Relaxed structures: Cmc21 SrBi2Ta2O9(110) on I-42d CuInSe2(101)

1 cell of SrBi2Ta2O9(110) on 2 of CuInSe2(101), with [001] along [010]; the film is strained by +4.9% and +2.3% in the plane and −1.7% along its normal. The learned potential PET-MAD placed the film on the substrate, for up to three pairs of terminations. DFT then relaxed up to 6 Å on each side of the interface, with the rest of the substrate held and the rest of the film rigid, and the same atoms of each slab alone.

The interface (16 Bi, 20 Cu, 20 In, 72 O, 40 Se, 8 Sr and 16 Ta atoms), relaxed in r2SCAN+rVV10:
192
Lattice="5.7861 0 0 0 12.9748 0 0 0 60.48" pbc="T T F"
Se 1.609 2.059 6.544
Se 4.502 8.546 6.544
Cu 0.001 0.68 7.318
Cu 2.894 7.167 7.318
Cu 0.295 3.376 7.913
Cu 3.188 9.863 7.913
Se 1.304 5.729 8.092
Se 4.197 12.217 8.092
In 2.775 1.387 8.736
In 5.669 7.874 8.736
Se 4.431 3.284 9.551
Se 1.538 9.772 9.551
In 2.871 5.309 10.14
In 5.764 11.796 10.14
Se 1.455 0.802 10.942
Se 4.348 7.289 10.942
Cu 0 2.654 11.434
Cu 2.893 9.141 11.434
Se 1.272 4.598 12.082
Se 4.165 11.085 12.082
Cu 2.893 0.055 12.729
Cu 0 6.542 12.729
Se 4.34 1.922 13.22
Se 1.446 8.409 13.22
In 2.893 3.944 14.024
In 0 10.431 14.024
Se 4.514 5.888 14.671
Se 1.621 12.376 14.671
In 0 1.345 15.319
In 2.893 7.833 15.319
Se 1.446 3.368 16.122
Se 4.34 9.855 16.122
Cu 0 5.234 16.613
Cu 2.893 11.721 16.613
Se 4.165 0.691 17.261
Se 1.272 7.178 17.261
Cu 2.893 2.635 17.908
Cu 0 9.123 17.908
Se 4.34 4.502 18.399
Se 1.446 10.989 18.399
In 0 0.037 19.203
In 2.893 6.524 19.203
Se 1.621 1.981 19.85
Se 4.514 8.469 19.85
In 0 3.926 20.497
In 2.893 10.413 20.497
Se 1.446 5.948 21.301
Se 4.34 12.435 21.301
Cu 2.893 1.327 21.792
Cu 0 7.814 21.792
Se 4.165 3.271 22.439
Se 1.272 9.759 22.439
Cu 2.893 5.216 23.087
Cu 0 11.703 23.087
Se 1.446 0.595 23.578
Se 4.34 7.082 23.578
In 0 2.617 24.382
In 2.893 9.104 24.382
Se 1.621 4.561 25.029
Se 4.514 11.049 25.029
In 2.893 0.018 25.676
In 0 6.506 25.676
Se 4.37 2.017 26.5
Se 1.461 8.498 26.477
Cu 0.075 10.399 26.918
Cu 2.925 3.889 26.958
Se 4.158 5.851 27.632
Se 1.276 12.366 27.613
Cu 5.761 1.31 28.356
Cu 2.736 7.679 28.382
Se 4.231 9.63 28.534
Se 1.513 3.129 28.77
In 3.101 11.804 29.386
In 0.045 5.164 29.521
Se 4.638 0.63 30.372
Se 1.479 7.187 30.357
In 5.683 9.278 30.586
In 2.913 2.548 30.889
Se 1.556 11.066 31.333
Se 4.584 4.371 31.609
O 4.472 9.993 32.219
O 2.156 1.756 32.669
Bi 5.049 7.033 33.161
Ta 3.007 10.099 33.424
O 2.796 8.264 33.55
Sr 5.633 12.128 33.603
O 3.103 12.259 33.628
O 0.816 5.754 33.843
O 3.851 5.706 34.238
Ta 2.746 1.133 34.318
O 1.326 10.333 34.623
O 4.26 10.309 34.898
O 3.047 2.815 35.142
Bi 5.219 4.1 35.058
O 5.653 7.946 35.108
Bi 2.163 6.63 35.233
O 1.285 0.528 35.302
O 4.376 0.557 35.46
Ta 5.759 9.601 36.006
O 1.157 4.953 36.342
Sr 2.754 11.548 36.461
O 4.089 4.906 36.698
O 0.08 11.524 36.717
Ta 5.686 0.636 36.906
O 0.121 2.465 36.963
O 1.536 9.202 37.201
Bi 2.403 3.531 37.336
O 4.424 9.233 37.41
O 1.525 0.356 38.16
O 4.424 0.327 38.329
Bi 5.256 5.967 38.271
O 2.949 7.006 38.64
Ta 2.817 8.879 38.671
O 2.937 11 38.897
O 1.147 4.553 38.979
Sr 5.657 10.941 39.126
O 4.048 4.479 39.269
Ta 2.821 0.003 39.558
O 1.388 8.999 39.993
O 4.279 8.955 40.134
O 2.973 1.724 40.333
Bi 5.238 2.854 40.356
Bi 2.338 5.449 40.521
O 0.085 6.577 40.54
O 1.387 12.318 40.74
O 4.282 12.278 40.882
Ta 5.712 8.299 41.319
O 1.156 3.821 41.61
Sr 2.766 10.334 41.748
O 4.045 3.749 41.895
O 0.042 10.272 41.979
O 0.056 1.295 42.239
Ta 5.714 12.399 42.205
O 1.531 7.971 42.544
Bi 2.372 2.336 42.604
O 4.417 7.944 42.714
O 1.525 12.096 43.466
Bi 5.256 4.732 43.577
O 4.424 12.067 43.635
O 2.949 5.771 43.945
Ta 2.817 7.644 43.977
O 2.937 9.765 44.203
O 1.147 3.318 44.285
Sr 5.657 9.707 44.432
O 4.048 3.245 44.574
Ta 2.821 11.743 44.864
O 1.388 7.765 45.299
O 4.279 7.72 45.44
O 2.973 0.49 45.639
Bi 5.238 1.619 45.662
Bi 2.338 4.214 45.827
O 0.085 5.342 45.846
O 1.387 11.083 46.046
O 4.282 11.043 46.188
Ta 5.712 7.064 46.624
O 1.156 2.586 46.916
Sr 2.766 9.099 47.053
O 4.045 2.514 47.2
O 0.042 9.037 47.285
O 0.056 0.06 47.545
Ta 5.714 11.164 47.511
Bi 2.372 1.101 47.91
O 1.531 6.736 47.85
O 4.417 6.709 48.02
O 1.461 10.802 48.78
Bi 5.234 3.483 48.983
O 4.373 10.884 48.968
O 2.913 4.545 49.202
Ta 2.897 6.381 49.278
O 2.984 8.559 49.413
Sr 5.577 8.468 49.634
O 1.093 2.024 49.656
O 3.97 2.03 49.912
Ta 2.884 10.395 50.152
O 1.333 6.691 50.556
O 4.124 6.492 50.796
Bi 5.112 0.426 51.107
O 2.567 12.071 51.073
O 5.713 4.209 51.185
O 1.323 9.559 51.237
Bi 2.301 2.809 51.276
O 4.105 9.806 51.566
Ta 0.171 5.967 51.837
O 0.952 1.296 52.308
O 3.645 1.227 52.43
Sr 2.866 7.784 52.632
O 5.396 7.778 52.688
Ta 0.168 9.743 52.68
O 0.023 11.666 52.753
Bi 2.154 12.69 53.045
O 1.435 5.718 53.097
O 1.432 9.498 53.941

The strained slab of Cmc21 SrBi2Ta2O9(110) alone (16 Bi, 72 O, 8 Sr and 16 Ta atoms), relaxed in r2SCAN+rVV10:
112
Lattice="5.7861 0 0 0 12.9748 0 0 0 35.84" pbc="T T F"
O 4.334 10.521 7.077
O 4.34 1.356 7.926
Bi 5.033 7.348 7.957
O 2.921 8.373 8.269
Ta 3.061 10.297 8.331
O 2.502 12.266 8.314
Sr 5.761 12.256 8.392
O 0.747 5.853 8.593
O 3.841 5.763 8.703
Ta 3.067 1.112 9.175
O 1.217 10.234 9.442
Bi 5.206 4.262 9.742
O 2.812 2.861 9.822
O 4.217 10.493 9.772
Bi 2.227 6.637 9.907
O 5.452 7.986 9.921
O 1.233 0.573 10.215
O 4.223 0.384 10.461
Ta 5.772 9.644 10.864
O 1.087 5.037 11.1
O 3.988 5.046 11.352
Sr 2.681 11.576 11.374
O 0.089 11.482 11.592
Ta 0.003 0.688 11.741
O 0.026 2.523 11.807
Bi 2.345 3.594 12.045
O 1.484 9.156 12.041
O 4.359 9.235 12.226
O 1.528 0.355 12.991
Bi 5.259 5.966 13.102
O 4.428 0.326 13.16
O 2.952 7.005 13.47
Ta 2.821 8.878 13.502
O 2.94 10.999 13.727
O 1.15 4.552 13.81
Sr 5.661 10.94 13.957
O 4.052 4.478 14.1
Ta 2.824 0.002 14.389
O 1.391 8.998 14.824
O 4.282 8.954 14.965
O 2.976 1.723 15.164
Bi 5.241 2.853 15.187
Bi 2.341 5.448 15.352
O 0.088 6.575 15.371
O 1.39 12.317 15.571
O 4.286 12.277 15.713
Ta 5.715 8.298 16.149
O 1.16 3.82 16.441
Sr 2.769 10.333 16.578
O 4.048 3.748 16.726
O 0.046 10.271 16.81
Ta 5.717 12.398 17.036
O 0.06 1.294 17.07
Bi 2.375 2.335 17.435
O 1.534 7.97 17.375
O 4.42 7.943 17.545
O 1.528 12.095 18.297
Bi 5.259 4.731 18.408
O 4.428 12.066 18.466
O 2.952 5.77 18.776
Ta 2.821 7.643 18.808
O 2.94 9.764 19.033
O 1.15 3.317 19.116
Sr 5.661 9.705 19.263
O 4.052 3.244 19.405
Ta 2.824 11.742 19.695
O 1.391 7.763 20.13
O 4.282 7.719 20.271
O 2.976 0.489 20.47
Bi 5.241 1.618 20.492
Bi 2.341 4.213 20.658
O 0.088 5.341 20.677
O 1.39 11.082 20.877
O 4.286 11.042 21.019
Ta 5.715 7.063 21.455
O 1.16 2.585 21.747
Sr 2.769 9.098 21.884
O 4.048 2.513 22.031
O 0.046 9.036 22.116
Ta 5.717 11.163 22.342
O 0.06 0.059 22.376
Bi 2.375 1.1 22.741
O 1.534 6.735 22.681
O 4.42 6.708 22.85
O 1.464 10.8 23.61
Bi 5.237 3.482 23.814
O 4.377 10.883 23.799
O 2.916 4.544 24.032
Ta 2.9 6.38 24.108
O 2.987 8.558 24.244
O 1.096 2.023 24.487
Sr 5.58 8.466 24.465
O 3.974 2.029 24.743
Ta 2.887 10.394 24.983
O 1.336 6.69 25.387
O 4.127 6.491 25.627
Bi 5.115 0.425 25.938
O 2.571 12.07 25.904
O 5.716 4.208 26.015
Bi 2.305 2.808 26.107
O 1.326 9.558 26.068
O 4.109 9.805 26.397
Ta 0.174 5.966 26.668
O 0.955 1.295 27.139
O 3.648 1.226 27.261
Sr 2.87 7.782 27.462
O 5.399 7.776 27.519
Ta 0.171 9.742 27.511
O 0.026 11.665 27.584
O 1.438 5.717 27.928
Bi 2.157 12.689 27.876
O 1.435 9.497 28.772

The interface (16 Bi, 20 Cu, 20 In, 72 O, 40 Se, 8 Sr and 16 Ta atoms), relaxed in r2SCAN+rVV10:
192
Lattice="5.7861 0 0 0 12.9748 0 0 0 60.48" pbc="T T F"
Se 1.609 2.059 6.559
Se 4.502 8.546 6.559
Cu 0.001 0.68 7.332
Cu 2.894 7.167 7.332
Cu 0.295 3.376 7.927
Cu 3.188 9.863 7.927
Se 1.304 5.729 8.106
Se 4.197 12.217 8.106
In 2.775 1.387 8.75
In 5.669 7.874 8.75
Se 4.431 3.284 9.565
Se 1.538 9.772 9.565
In 2.871 5.309 10.154
In 5.764 11.796 10.154
Se 1.455 0.802 10.956
Se 4.348 7.289 10.956
Cu 0 2.654 11.449
Cu 2.893 9.141 11.449
Se 1.272 4.598 12.096
Se 4.165 11.085 12.096
Cu 2.893 0.055 12.743
Cu 0 6.542 12.743
Se 4.34 1.922 13.234
Se 1.446 8.409 13.234
In 2.893 3.944 14.038
In 0 10.431 14.038
Se 4.514 5.888 14.685
Se 1.621 12.376 14.685
In 0 1.345 15.333
In 2.893 7.833 15.333
Se 1.446 3.368 16.136
Se 4.34 9.855 16.136
Cu 0 5.234 16.627
Cu 2.893 11.721 16.627
Se 4.165 0.691 17.275
Se 1.272 7.178 17.275
Cu 2.893 2.635 17.922
Cu 0 9.123 17.922
Se 4.34 4.502 18.413
Se 1.446 10.989 18.413
In 0 0.037 19.217
In 2.893 6.524 19.217
Se 1.621 1.981 19.864
Se 4.514 8.469 19.864
In 0 3.926 20.512
In 2.893 10.413 20.512
Se 1.446 5.948 21.315
Se 4.34 12.435 21.315
Cu 2.893 1.327 21.806
Cu 0 7.814 21.806
Se 4.165 3.271 22.454
Se 1.272 9.759 22.454
Cu 2.893 5.216 23.101
Cu 0 11.703 23.101
Se 1.446 0.595 23.592
Se 4.34 7.082 23.592
In 0 2.617 24.396
In 2.893 9.104 24.396
Se 1.621 4.561 25.043
Se 4.514 11.049 25.043
In 2.893 0.018 25.69
In 0 6.506 25.69
Se 4.369 2.021 26.503
Se 1.379 8.558 26.457
Cu 2.93 3.901 26.975
Cu 0.045 10.546 27.061
Se 4.152 5.888 27.614
Se 1.472 12.333 27.763
Cu 0.03 1.202 28.276
Cu 2.701 7.726 28.315
Se 4.092 9.715 28.588
Se 1.413 3.166 28.693
In 5.741 5.14 29.567
In 0.592 9.145 29.559
In 3.25 11.739 30.053
Se 4.608 0.907 30.37
Se 1.679 6.986 30.375
In 2.886 2.801 30.781
Se 0.924 11.173 31.104
Se 4.307 4.737 31.61
O 3.86 11.014 32.069
O 1.936 2.336 32.584
Bi 0.001 8.04 33.168
Ta 2.53 10.862 33.357
O 2.133 8.988 33.473
Sr 5.294 12.796 33.464
O 2.288 12.824 33.609
O 1.181 6.45 33.899
O 4.27 6.574 33.865
Ta 2.338 1.873 34.329
O 0.779 11.001 34.648
O 3.806 10.929 34.763
Bi 5.567 4.996 34.883
O 2.481 3.563 35.078
O 3.957 1.218 35.184
Bi 2.77 7.319 35.172
O 5.364 8.585 35.218
O 0.861 1.284 35.395
Ta 5.324 10.323 35.97
O 4.019 5.766 36.309
Sr 2.402 12.232 36.397
O 1.141 5.728 36.488
O 5.187 12.261 36.666
Ta 5.247 1.369 36.852
O 5.049 3.196 36.902
O 3.743 9.948 37.222
Bi 2.8 4.288 37.252
O 0.886 10.007 37.319
O 3.696 1.097 38.095
Bi 5.752 6.708 38.206
O 0.797 1.068 38.264
O 2.273 7.746 38.575
Ta 2.404 9.62 38.606
O 2.285 11.741 38.832
O 4.075 5.293 38.914
Sr 5.35 11.682 39.061
O 1.173 5.22 39.203
Ta 2.401 0.744 39.493
O 3.833 9.74 39.928
O 0.943 9.695 40.069
O 2.249 2.465 40.268
Bi 5.77 3.595 40.291
Bi 2.884 6.189 40.456
O 5.137 7.317 40.475
O 3.835 0.084 40.675
O 0.939 0.043 40.817
Ta 5.296 9.04 41.253
O 4.065 4.562 41.545
Sr 2.456 11.075 41.683
O 1.177 4.49 41.83
O 5.179 11.012 41.914
Ta 5.294 0.165 42.14
O 5.165 2.036 42.174
Bi 2.85 3.076 42.539
O 3.691 8.711 42.479
O 0.805 8.684 42.649
O 3.696 12.837 43.401
Bi 5.752 5.473 43.512
O 0.797 12.808 43.57
O 2.273 6.512 43.88
Ta 2.404 8.385 43.912
O 2.285 10.506 44.137
O 4.075 4.059 44.22
Sr 5.35 10.447 44.367
O 1.173 3.985 44.509
Ta 2.401 12.484 44.799
O 3.833 8.505 45.234
O 0.943 8.461 45.375
O 2.249 1.23 45.574
Bi 5.77 2.36 45.596
Bi 2.884 4.955 45.762
O 5.137 6.082 45.781
O 3.835 11.824 45.981
O 0.939 11.784 46.123
Ta 5.296 7.805 46.559
O 4.065 3.327 46.851
Sr 2.456 9.84 46.988
O 1.177 3.255 47.135
O 5.179 9.778 47.22
Ta 5.294 11.905 47.446
O 5.165 0.801 47.48
Bi 2.85 1.842 47.845
O 3.691 7.477 47.785
O 0.805 7.45 47.954
O 0.822 11.587 48.848
O 3.739 11.555 48.772
Bi 5.772 4.25 48.897
O 2.126 5.31 49.229
Ta 2.416 7.157 49.23
O 2.321 9.269 49.326
O 4.048 2.785 49.58
Sr 5.186 9.203 49.572
O 1.163 2.76 49.861
Ta 2.42 11.1 50.101
O 0.865 7.445 50.608
O 3.668 7.261 50.66
Bi 0.089 1.189 51.029
O 2.302 12.801 51.048
Bi 2.895 3.577 51.216
O 5.108 4.964 51.197
O 0.82 10.366 51.24
O 3.634 10.413 51.398
Ta 5.491 6.697 51.858
O 4.156 1.996 52.222
O 1.464 2.006 52.398
Sr 2.374 8.502 52.595
O 4.874 8.481 52.7
Ta 5.456 10.441 52.698
O 4.978 12.277 52.852
Bi 2.937 0.452 52.986
O 0.969 6.454 53.109
O 0.961 10.182 53.919

The strained slab of Cmc21 SrBi2Ta2O9(110) alone (16 Bi, 72 O, 8 Sr and 16 Ta atoms), relaxed in r2SCAN+rVV10:
112
Lattice="5.7861 0 0 0 12.9748 0 0 0 35.84" pbc="T T F"
O 3.889 11.32 7.036
O 3.881 2.083 7.842
Bi 0.05 8.079 7.941
O 2.041 9.267 8.034
O 1.977 0.053 8.226
Ta 2.572 11.079 8.233
Sr 5.274 0.032 8.36
O 4.362 6.518 8.57
O 1.27 6.54 8.713
Ta 2.613 1.843 9.088
O 0.757 11.099 9.561
O 2.247 3.569 9.744
Bi 5.777 4.967 9.727
O 3.714 11.137 9.701
Bi 2.975 7.319 9.934
O 5.198 8.717 9.877
O 3.768 1.077 10.331
O 0.79 1.28 10.29
Ta 5.317 10.4 10.845
O 4.051 5.769 11.092
O 1.165 5.756 11.349
Sr 2.29 12.3 11.368
O 5.218 12.238 11.613
Ta 5.31 1.373 11.719
O 5.009 3.219 11.723
Bi 2.885 4.281 12.075
O 3.723 9.916 12.09
O 0.851 9.942 12.174
O 3.703 1.079 12.989
Bi 5.758 6.69 13.1
O 0.804 1.05 13.157
O 2.28 7.728 13.468
Ta 2.411 9.601 13.499
O 2.291 11.723 13.725
O 4.082 5.275 13.807
Sr 5.357 11.664 13.954
O 1.18 5.202 14.097
Ta 2.407 0.726 14.387
O 3.84 9.722 14.821
O 0.95 9.677 14.962
O 2.256 2.447 15.162
Bi 5.776 3.577 15.184
Bi 2.89 6.171 15.349
O 5.143 7.299 15.368
O 3.841 0.066 15.569
O 0.946 0.025 15.71
Ta 5.303 9.021 16.147
O 4.072 4.543 16.438
Sr 2.462 11.056 16.576
O 1.183 4.472 16.723
O 5.186 10.994 16.808
Ta 5.301 0.147 17.033
O 5.172 2.018 17.068
Bi 2.857 3.058 17.433
O 3.697 8.693 17.373
O 0.811 8.666 17.542
O 3.703 12.819 18.294
Bi 5.758 5.455 18.405
O 0.804 12.79 18.463
O 2.28 6.494 18.774
Ta 2.411 8.367 18.805
O 2.291 10.488 19.031
O 4.082 4.04 19.113
Sr 5.357 10.429 19.26
O 1.18 3.967 19.403
Ta 2.407 12.466 19.692
O 3.84 8.487 20.127
O 0.95 8.443 20.268
O 2.256 1.212 20.468
Bi 5.776 2.342 20.49
Bi 2.89 4.937 20.655
O 5.143 6.064 20.674
O 3.841 11.806 20.875
O 0.946 11.765 21.016
Ta 5.303 7.787 21.453
O 4.072 3.309 21.744
Sr 2.462 9.822 21.882
O 1.183 3.237 22.029
O 5.186 9.759 22.113
Ta 5.301 11.887 22.339
O 5.172 0.783 22.373
Bi 2.857 1.824 22.738
O 3.697 7.458 22.678
O 0.811 7.432 22.848
O 3.746 11.536 23.665
O 0.829 11.569 23.741
Bi 5.779 4.232 23.791
O 2.132 5.292 24.123
Ta 2.422 7.139 24.124
O 2.327 9.25 24.22
O 4.055 2.767 24.474
Sr 5.192 9.185 24.465
O 1.17 2.741 24.755
Ta 2.426 11.082 24.994
O 0.871 7.427 25.501
O 3.674 7.243 25.553
Bi 0.096 1.171 25.923
O 2.308 12.783 25.942
Bi 2.901 3.559 26.11
O 5.114 4.946 26.091
O 0.827 10.348 26.134
O 3.641 10.395 26.291
Ta 5.498 6.679 26.751
O 4.163 1.978 27.115
O 1.47 1.988 27.292
Sr 2.38 8.484 27.488
O 4.88 8.463 27.593
Ta 5.462 10.423 27.591
O 4.985 12.259 27.746
Bi 2.944 0.434 27.879
O 0.976 6.436 28.002
O 0.968 10.164 28.813

The interface (16 Bi, 20 Cu, 20 In, 72 O, 40 Se, 8 Sr and 16 Ta atoms), relaxed in r2SCAN+rVV10:
192
Lattice="5.7861 0 0 0 12.9748 0 0 0 61.44" pbc="T T F"
Se 1.609 2.059 6.904
Se 4.502 8.546 6.904
Cu 0.001 0.68 7.678
Cu 2.894 7.167 7.678
Cu 0.295 3.376 8.273
Cu 3.188 9.863 8.273
Se 1.304 5.729 8.452
Se 4.197 12.217 8.452
In 2.775 1.387 9.096
In 5.669 7.874 9.096
Se 4.431 3.284 9.911
Se 1.538 9.772 9.911
In 2.871 5.309 10.5
In 5.764 11.796 10.5
Se 1.455 0.802 11.302
Se 4.348 7.289 11.302
Cu 0 2.654 11.794
Cu 2.893 9.141 11.794
Se 1.272 4.598 12.442
Se 4.165 11.085 12.442
Cu 2.893 0.055 13.089
Cu 0 6.542 13.089
Se 4.34 1.922 13.58
Se 1.446 8.409 13.58
In 2.893 3.944 14.384
In 0 10.431 14.384
Se 4.514 5.888 15.031
Se 1.621 12.376 15.031
In 0 1.345 15.679
In 2.893 7.833 15.679
Se 1.446 3.368 16.482
Se 4.34 9.855 16.482
Cu 0 5.234 16.973
Cu 2.893 11.721 16.973
Se 4.165 0.691 17.621
Se 1.272 7.178 17.621
Cu 2.893 2.635 18.268
Cu 0 9.123 18.268
Se 4.34 4.502 18.759
Se 1.446 10.989 18.759
In 0 0.037 19.563
In 2.893 6.524 19.563
Se 1.621 1.981 20.21
Se 4.514 8.469 20.21
In 0 3.926 20.858
In 2.893 10.413 20.858
Se 1.446 5.948 21.661
Se 4.34 12.435 21.661
Cu 2.893 1.327 22.152
Cu 0 7.814 22.152
Se 4.165 3.271 22.799
Se 1.272 9.759 22.799
Cu 2.893 5.216 23.447
Cu 0 11.703 23.447
Se 1.446 0.595 23.938
Se 4.34 7.082 23.938
In 0 2.617 24.742
In 2.893 9.104 24.742
Se 1.621 4.561 25.389
Se 4.514 11.049 25.389
In 2.893 0.018 26.036
In 0 6.506 26.036
Se 1.437 8.537 26.824
Se 4.354 2.024 26.853
Cu 2.895 3.88 27.311
Cu 5.774 10.392 27.351
Se 4.117 5.856 27.941
Se 1.29 12.335 27.973
Cu 2.849 7.797 28.638
Cu 5.756 1.254 28.669
Se 1.416 3.157 29.076
Se 4.293 9.672 29.122
In 5.754 5.196 29.853
In 2.942 11.784 29.921
Se 1.467 7.161 30.483
Se 4.647 0.626 30.701
In 3.03 2.624 31.016
In 0.047 9.259 31.163
Se 4.373 4.637 31.939
Se 1.646 11.018 31.987
O 2.188 1.754 32.724
Bi 2.966 8.355 32.98
O 5.03 8.936 33.22
O 1.659 5.321 33.716
O 3.222 12.174 34.022
Ta 3.219 0.98 34.123
Sr 0.396 3.233 34.141
O 3.486 3.303 34.648
O 3.692 7.039 34.598
O 1.866 9.239 34.56
Ta 3.093 5.183 34.802
O 5.012 1.103 34.967
Bi 5.709 8.068 35.19
O 1.954 1.137 35.466
O 5.07 5.163 35.876
Bi 2.582 10.681 36.012
O 2.113 5.094 36.404
O 0.489 11.809 36.425
O 4.488 9.296 36.532
Ta 0.296 0.675 36.566
O 0.433 2.817 36.778
Sr 3.121 2.735 37.082
O 1.429 9.146 37.157
Ta 0.289 4.723 37.397
O 4.626 0.788 37.819
O 1.717 0.738 38.041
O 0.506 6.481 38.205
Bi 2.56 7.524 38.224
Bi 5.503 10.109 38.305
O 3.352 11.353 38.397
O 4.637 4.146 38.588
O 1.744 4.05 38.762
Ta 3.173 0.071 39.198
O 4.404 8.568 39.49
Sr 0.227 2.106 39.627
O 1.506 8.496 39.774
O 3.289 2.044 39.859
Ta 3.175 4.171 40.085
O 3.304 6.042 40.119
O 4.778 12.718 40.424
Bi 5.619 7.083 40.484
O 1.878 12.691 40.593
O 4.772 3.868 41.346
O 1.886 3.84 41.514
Bi 2.717 9.479 41.457
O 0.41 10.518 41.825
Ta 0.278 12.391 41.856
O 0.398 1.538 42.082
O 4.394 8.065 42.164
Sr 3.119 1.479 42.312
O 1.51 7.992 42.454
Ta 0.282 3.516 42.744
O 4.635 12.511 43.178
O 1.74 12.467 43.319
O 0.434 5.237 43.519
Bi 2.699 6.366 43.541
Bi 5.585 8.961 43.706
O 3.332 10.089 43.726
O 4.634 2.855 43.926
O 1.744 2.815 44.068
Ta 3.173 11.811 44.504
O 4.404 7.333 44.795
Sr 0.227 0.871 44.933
O 1.506 7.261 45.08
O 3.289 0.809 45.165
Ta 3.175 2.937 45.391
O 3.304 4.807 45.425
O 4.778 11.483 45.73
Bi 5.619 5.848 45.79
O 1.878 11.456 45.899
O 4.772 2.634 46.652
O 1.886 2.605 46.82
Bi 2.717 8.244 46.763
O 0.41 9.283 47.131
Ta 0.278 11.156 47.162
O 0.398 0.303 47.388
O 4.394 6.83 47.47
Sr 3.119 0.244 47.617
O 1.51 6.757 47.76
Ta 0.282 2.281 48.05
O 4.635 11.277 48.484
O 1.74 11.232 48.625
O 0.434 4.002 48.825
Bi 2.699 5.132 48.847
Bi 5.511 7.883 48.941
O 3.422 8.863 48.944
O 4.608 1.588 49.223
O 1.721 1.54 49.431
Ta 3.144 10.572 49.874
O 4.245 6.195 50.101
Sr 0.247 12.541 50.248
O 1.556 6.093 50.447
O 3.259 12.456 50.595
Ta 3.184 1.714 50.672
O 3.301 3.547 50.703
O 4.89 10.145 50.909
O 1.935 9.9 51.1
Bi 5.634 4.804 51.188
O 4.803 1.266 51.836
Bi 2.94 7.263 51.771
O 2.069 1.425 52.329
O 4.987 6.422 52.546
Ta 0.138 10.103 52.534
O 0.844 11.798 52.693
Ta 0.295 1.784 53.121
O 2.105 5.969 53.219
O 0.102 3.581 53.341
O 1.031 8.566 53.319
Sr 3.386 12.385 53.273
O 4.47 10.251 53.609
Bi 0.472 6.737 54.172
O 5.462 0.874 54.526

The strained slab of Cmc21 SrBi2Ta2O9(110) alone (16 Bi, 72 O, 8 Sr and 16 Ta atoms), relaxed in r2SCAN+rVV10:
112
Lattice="5.7861 0 0 0 12.9748 0 0 0 35.84" pbc="T T F"
O 3.636 1.327 6.929
Bi 3.219 8.66 7.384
O 1.222 4.982 7.981
O 3.586 6.727 8.158
O 2.998 11.671 8.232
Sr 5.691 2.946 8.302
O 4.9 9.276 8.334
Ta 3.141 0.51 8.426
O 3.426 3.52 8.898
Ta 2.713 5.222 8.969
O 1.949 8.963 9.006
O 1.514 1.113 9.305
O 4.573 0.935 9.604
Bi 5.735 8.046 9.828
O 4.734 5.347 10.445
Bi 2.599 10.533 10.387
O 1.879 5.327 10.672
O 0.45 11.802 10.791
Ta 0.287 0.647 10.904
O 0.347 2.882 10.974
O 4.337 9.201 11.118
Sr 3.125 2.791 11.3
O 1.241 9.082 11.459
Ta 0.17 4.756 11.685
O 1.792 0.787 12.232
O 4.683 0.798 12.241
O 0.454 6.47 12.63
Bi 2.534 7.426 12.616
Bi 5.437 10.135 12.75
O 3.321 11.345 12.768
O 4.608 4.088 12.954
O 1.728 4.059 13.095
Ta 3.157 0.08 13.532
O 4.388 8.577 13.823
Sr 0.211 2.115 13.961
O 1.49 8.505 14.108
O 3.274 2.053 14.193
Ta 3.159 4.18 14.418
O 3.288 6.051 14.453
Bi 5.603 7.091 14.818
O 4.762 12.726 14.758
O 1.862 12.7 14.927
O 4.756 3.877 15.679
O 1.87 3.848 15.848
Bi 2.701 9.488 15.79
O 0.394 10.527 16.159
Ta 0.263 12.4 16.19
O 0.382 1.546 16.416
O 4.378 8.074 16.498
Sr 3.103 1.487 16.645
O 1.494 8 16.788
Ta 0.266 3.524 17.077
O 4.619 12.52 17.512
O 1.724 12.476 17.653
O 0.418 5.245 17.852
Bi 2.683 6.375 17.875
Bi 5.569 8.97 18.04
O 3.316 10.097 18.059
O 4.618 2.864 18.26
O 1.728 2.824 18.401
Ta 3.157 11.82 18.838
O 4.388 7.342 19.129
Sr 0.211 0.88 19.267
O 1.49 7.27 19.414
O 3.274 0.818 19.498
Ta 3.159 2.945 19.724
O 3.288 4.816 19.758
Bi 5.603 5.857 20.123
O 4.762 11.492 20.063
O 1.862 11.465 20.233
O 4.756 2.642 20.985
Bi 2.701 8.253 21.096
O 1.87 2.613 21.154
O 0.394 9.292 21.465
Ta 0.263 11.165 21.496
O 0.382 0.312 21.722
O 4.378 6.839 21.804
Sr 3.103 0.253 21.951
O 1.494 6.766 22.093
Ta 0.266 2.29 22.383
O 4.619 11.286 22.818
O 1.724 11.241 22.959
O 0.418 4.011 23.158
Bi 2.683 5.14 23.181
Bi 5.495 7.892 23.275
O 3.406 8.871 23.277
O 4.592 1.597 23.556
O 1.705 1.549 23.765
Ta 3.128 10.58 24.208
O 4.229 6.204 24.435
Sr 0.231 12.549 24.582
O 1.54 6.102 24.781
O 3.243 12.464 24.929
Ta 3.168 1.722 25.006
O 3.285 3.555 25.036
O 4.874 10.154 25.242
O 1.919 9.909 25.434
Bi 5.618 4.813 25.522
Bi 2.924 7.272 26.105
O 4.787 1.275 26.169
O 2.053 1.433 26.663
O 4.971 6.431 26.879
Ta 0.122 10.111 26.868
O 0.828 11.807 27.027
Ta 0.28 1.793 27.455
O 2.089 5.978 27.552
Sr 3.37 12.394 27.607
O 0.086 3.589 27.675
O 1.015 8.575 27.653
O 4.454 10.26 27.942
Bi 0.456 6.745 28.505
O 5.446 0.883 28.859
